Relaxed structures from a DFT study of these cases:
- (diisopropylamino)silane adsorbed on a full inhibitor layer of (dimethylamino)trimethylsilane (bound by SiMe3(NMe2) → SiC5H14N* + ½ H2; 1.9 per nm²) on bare Ru(0001)
- the reaction SiH3(NiPr2) → SiH2(NiPr2)* + H* (SiH3(NiPr2) = (diisopropylamino)silane) at a full inhibitor layer of (dimethylamino)trimethylsilane (bound by SiMe3(NMe2) → SiC5H14N* + ½ H2; 1.9 per nm²) on bare Ru(0001)
- the reaction SiH3(NiPr2) → SiH2(NiPr2)* + H* (SiH3(NiPr2) = (diisopropylamino)silane) at a full inhibitor layer of (dimethylamino)trimethylsilane (bound by SiMe3(NMe2) → SiC5H14N* + ½ H2; 1.9 per nm²), less one molecule per cell, on bare Ru(0001)

They can include metastable forms and reference structures, such as a clean host or a free molecule. Learned potentials proposed many of the starting structures, and made any amorphous part.

A slab (C16H45N3Ru100Si3), relaxed in r2SCAN+rVV10 with the first 50 atoms held:
167
Lattice="13.485 0 0 -6.7425 11.6784 0 0 0 25" pbc="T T F"
Ru 0 1.557 6
Ru 2.697 1.557 6
Ru 5.394 1.557 6
Ru 8.091 1.557 6
Ru 10.788 1.557 6
Ru -1.349 3.893 6
Ru 1.348 3.893 6
Ru 4.045 3.893 6
Ru 6.742 3.893 6
Ru 9.439 3.893 6
Ru -2.697 6.229 6
Ru 0 6.229 6
Ru 2.697 6.229 6
Ru 5.394 6.229 6
Ru 8.091 6.229 6
Ru -4.046 8.564 6
Ru -1.349 8.564 6
Ru 1.348 8.564 6
Ru 4.045 8.564 6
Ru 6.742 8.564 6
Ru -5.394 10.9 6
Ru -2.697 10.9 6
Ru 0 10.9 6
Ru 2.697 10.9 6
Ru 5.394 10.9 6
Ru 1.348 0.779 8.126
Ru 4.045 0.779 8.126
Ru 6.742 0.779 8.126
Ru 9.439 0.779 8.126
Ru 12.136 0.779 8.126
Ru 0 3.114 8.126
Ru 2.697 3.114 8.126
Ru 5.394 3.114 8.126
Ru 8.091 3.114 8.126
Ru 10.788 3.114 8.126
Ru -1.349 5.45 8.126
Ru 1.348 5.45 8.126
Ru 4.045 5.45 8.126
Ru 6.742 5.45 8.126
Ru 9.439 5.45 8.126
Ru -2.697 7.786 8.126
Ru 0 7.786 8.126
Ru 2.697 7.786 8.126
Ru 5.394 7.786 8.126
Ru 8.091 7.786 8.126
Ru -4.046 10.121 8.126
Ru -1.349 10.121 8.126
Ru 1.348 10.121 8.126
Ru 4.045 10.121 8.126
Ru 6.742 10.121 8.126
Ru 5.397 1.57 10.243
Ru 8.101 1.56 10.239
Ru -2.699 6.227 10.25
Ru 0.002 6.227 10.245
Ru 2.693 6.228 10.245
Ru 5.403 6.232 10.245
Ru 8.091 6.22 10.239
Ru -4.04 8.574 10.246
Ru -1.341 8.559 10.234
Ru 4.048 8.574 10.228
Ru 6.733 8.556 10.22
Ru 0.01 10.89 10.25
Ru 0.002 1.562 10.253
Ru 2.683 1.566 10.273
Ru 10.787 1.558 10.258
Ru -1.339 3.888 10.258
Ru 1.343 3.892 10.261
Ru 4.05 3.888 10.251
Ru 6.744 3.887 10.252
Ru 9.448 3.895 10.268
Ru 1.335 8.576 10.259
Ru -5.398 10.902 10.264
Ru -2.699 10.893 10.257
Ru 2.681 10.895 10.265
Ru 5.386 10.9 10.251
Ru 4.065 0.771 12.29
Ru 6.732 0.806 12.296
Ru 9.468 0.792 12.294
Ru 12.108 0.762 12.284
Ru 2.717 3.146 12.319
Ru 8.105 3.124 12.303
Ru 10.763 3.112 12.297
Ru 5.419 3.159 12.287
Ru 4.058 5.443 12.299
Ru 6.756 5.398 12.3
Ru 9.461 5.423 12.301
Ru -1.366 5.477 12.291
Ru 1.351 5.488 12.279
Ru -2.658 7.792 12.294
Ru -0.009 7.765 12.283
Ru 2.685 7.772 12.298
Ru -4.03 10.108 12.291
Ru 4.034 10.147 12.288
Ru -1.356 10.169 12.332
Ru 1.365 0.771 12.367
Ru -0.007 3.127 12.393
Ru 5.328 7.748 12.382
Ru 8.191 7.729 12.38
Ru 1.361 10.096 12.407
Ru 6.722 10.148 12.378
H 4.086 7 13.446
H 8.547 7.643 13.981
C -1.201 11.562 14.011
Si 6.787 8.435 14.073
H 6.683 10.189 14.059
H 6.339 0.72 14.161
H 3.286 3.767 14.241
H 4.631 0.366 14.441
C 1.523 0.697 14.516
H 11.305 2.998 14.712
N -0.069 3.201 14.68
N 1.249 10.097 14.739
H 2.452 0.205 14.838
H -1.023 5.087 14.787
H 0.751 5.155 14.809
H 0.71 0.058 14.872
H 8.603 0.451 14.917
H 12.198 1.471 14.89
H -1.233 8.015 14.868
H 1.112 7.983 14.901
H 2.753 8.639 14.949
H 3.174 10.947 14.883
H 7.443 5.667 15.068
C -1.294 2.531 15.166
C 2.913 3.397 15.224
C -0.117 4.593 15.167
Si 1.391 2.325 15.332
C 1.723 8.805 15.279
Si -0.471 10.385 15.264
C 2.164 11.137 15.263
H 3.749 2.824 15.64
C -1.373 8.795 15.621
H -2.443 9.025 15.629
H 2.799 4.306 15.822
H -4.088 7.229 15.753
N 6.76 8.322 15.783
H 5.391 9.867 15.763
H 5.924 5.739 15.967
C 7.007 5.85 16.056
H -1.384 2.622 16.257
H -0.146 4.629 16.267
H 4.208 7.77 16.416
H 1.703 8.804 16.378
H 2.189 11.126 16.36
C 5.831 9.198 16.514
C 7.38 7.237 16.573
H -1.104 8.405 16.608
H 7.388 5.077 16.728
C 8.893 7.394 16.707
H 6.724 0.623 16.833
C -0.427 11.292 16.911
H -6.143 10.655 17.046
H -4.338 8.394 17.063
C 1.117 2.131 17.189
C 4.68 8.421 17.153
H -1.457 11.379 17.273
H 0.278 1.476 17.427
H 9.286 6.663 17.42
H 3.931 9.113 17.543
C 6.562 10.068 17.534
H 2.014 1.67 17.614
H 6.963 7.331 17.58
H 0.969 3.081 17.709
H 0.137 10.752 17.677
H 5.021 7.804 17.987
H 5.864 10.752 18.024
H 7.027 9.458 18.312

A slab (C16H45N3Ru100Si3), relaxed in r2SCAN+rVV10 with the first 50 atoms held:
167
Lattice="13.485 0 0 -6.7425 11.6784 0 0 0 25" pbc="T T F"
Ru 0 1.557 6
Ru 2.697 1.557 6
Ru 5.394 1.557 6
Ru 8.091 1.557 6
Ru 10.788 1.557 6
Ru -1.349 3.893 6
Ru 1.348 3.893 6
Ru 4.045 3.893 6
Ru 6.742 3.893 6
Ru 9.439 3.893 6
Ru -2.697 6.229 6
Ru 0 6.229 6
Ru 2.697 6.229 6
Ru 5.394 6.229 6
Ru 8.091 6.229 6
Ru -4.046 8.564 6
Ru -1.349 8.564 6
Ru 1.348 8.564 6
Ru 4.045 8.564 6
Ru 6.742 8.564 6
Ru -5.394 10.9 6
Ru -2.697 10.9 6
Ru 0 10.9 6
Ru 2.697 10.9 6
Ru 5.394 10.9 6
Ru 1.348 0.779 8.126
Ru 4.045 0.779 8.126
Ru 6.742 0.779 8.126
Ru 9.439 0.779 8.126
Ru 12.136 0.779 8.126
Ru 0 3.114 8.126
Ru 2.697 3.114 8.126
Ru 5.394 3.114 8.126
Ru 8.091 3.114 8.126
Ru 10.788 3.114 8.126
Ru -1.349 5.45 8.126
Ru 1.348 5.45 8.126
Ru 4.045 5.45 8.126
Ru 6.742 5.45 8.126
Ru 9.439 5.45 8.126
Ru -2.697 7.786 8.126
Ru 0 7.786 8.126
Ru 2.697 7.786 8.126
Ru 5.394 7.786 8.126
Ru 8.091 7.786 8.126
Ru -4.046 10.121 8.126
Ru -1.349 10.121 8.126
Ru 1.348 10.121 8.126
Ru 4.045 10.121 8.126
Ru 6.742 10.121 8.126
Ru 2.696 1.565 10.247
Ru 8.083 1.559 10.249
Ru 10.78 1.554 10.246
Ru 6.741 3.905 10.22
Ru 0.001 6.222 10.247
Ru 5.385 6.229 10.232
Ru 8.098 6.227 10.232
Ru -4.039 8.569 10.249
Ru -1.35 8.556 10.221
Ru 4.037 8.573 10.237
Ru 5.39 10.898 10.246
Ru 0.007 1.565 10.252
Ru 5.404 1.568 10.251
Ru -1.335 3.89 10.264
Ru 1.338 3.889 10.271
Ru 4.051 3.901 10.265
Ru 9.434 3.899 10.259
Ru -2.695 6.227 10.257
Ru 2.691 6.226 10.26
Ru 1.344 8.568 10.262
Ru 6.74 8.564 10.255
Ru -5.391 10.917 10.252
Ru -2.695 10.888 10.251
Ru 0.008 10.881 10.259
Ru 2.691 10.889 10.268
Ru 1.336 0.749 12.336
Ru 4.046 0.75 12.284
Ru 6.726 0.734 12.292
Ru 9.47 0.763 12.289
Ru 12.099 0.758 12.267
Ru 2.695 3.132 12.31
Ru 10.789 3.126 12.284
Ru -1.366 5.473 12.29
Ru 1.364 5.475 12.294
Ru 4.011 5.471 12.3
Ru 9.478 5.476 12.304
Ru -2.708 7.776 12.292
Ru -0.017 7.761 12.285
Ru 2.713 7.756 12.29
Ru 5.366 7.812 12.314
Ru 8.121 7.805 12.308
Ru -4.068 10.086 12.291
Ru -1.356 10.15 12.33
Ru 4.079 10.115 12.292
Ru 6.75 10.103 12.297
Ru -0.019 3.109 12.401
Ru 5.35 3.098 12.388
Ru 8.169 3.068 12.411
Ru 6.741 5.521 12.361
Ru 1.385 10.085 12.411
H 6.736 7.008 13.377
H 8.487 2.766 13.99
H 5.304 2.935 14.057
Si 6.786 4.003 14.082
C -1.161 11.367 14.094
H 6.352 0.527 14.216
C 1.135 0.332 14.424
H 4.666 0.128 14.54
H 2.912 3.504 14.52
H 11.171 3.182 14.618
N -0.195 3.052 14.688
H -0.728 7.674 14.651
N 1.384 10.059 14.725
H -6.488 11.396 14.675
H 11.81 1.526 14.796
H -4.732 11.452 14.793
H 8.432 0.483 14.913
H 0.894 4.862 14.917
H -0.869 5.044 14.878
H 1.588 7.947 14.871
H 3.164 11.184 14.855
H 3.104 8.856 14.965
C 11.956 2.569 15.095
H 8.379 6.405 15.077
C -0.047 4.415 15.244
Si -0.361 10.116 15.237
C 2.14 11.222 15.244
Si 1.078 1.927 15.347
C 2.052 8.852 15.267
C 2.683 2.872 15.397
H 5.753 6.616 15.404
H -2.137 8.425 15.364
C -1.044 8.388 15.423
H 3.521 2.18 15.507
N 6.876 4.112 15.789
H 6.686 2.062 15.885
C 8.43 6.048 16.109
H 11.822 2.654 16.182
H 9.272 5.355 16.18
H 9.056 2.571 16.331
H 2.693 3.557 16.252
H -0.086 4.399 16.343
H 2.177 11.207 16.341
C 5.932 6.313 16.438
H -0.763 7.983 16.401
H 2.003 8.838 16.366
C 7.127 5.368 16.525
C 6.926 2.877 16.583
H 5.029 5.822 16.807
H 8.631 6.911 16.75
H 6.11 7.215 17.03
C -0.417 10.798 16.989
H 6.669 0.151 17.055
C 0.626 1.596 17.147
C 8.325 2.613 17.141
H -0.245 0.944 17.246
H 4.876 3.03 17.26
H -1.453 10.772 17.34
H 1.469 1.079 17.614
H 7.238 5.081 17.575
H 8.354 1.667 17.689
H 0.443 2.504 17.728
C 5.865 2.859 17.683
H 0.174 10.195 17.684
H 8.625 3.402 17.834
H 5.863 1.897 18.2
H 6.054 3.63 18.432
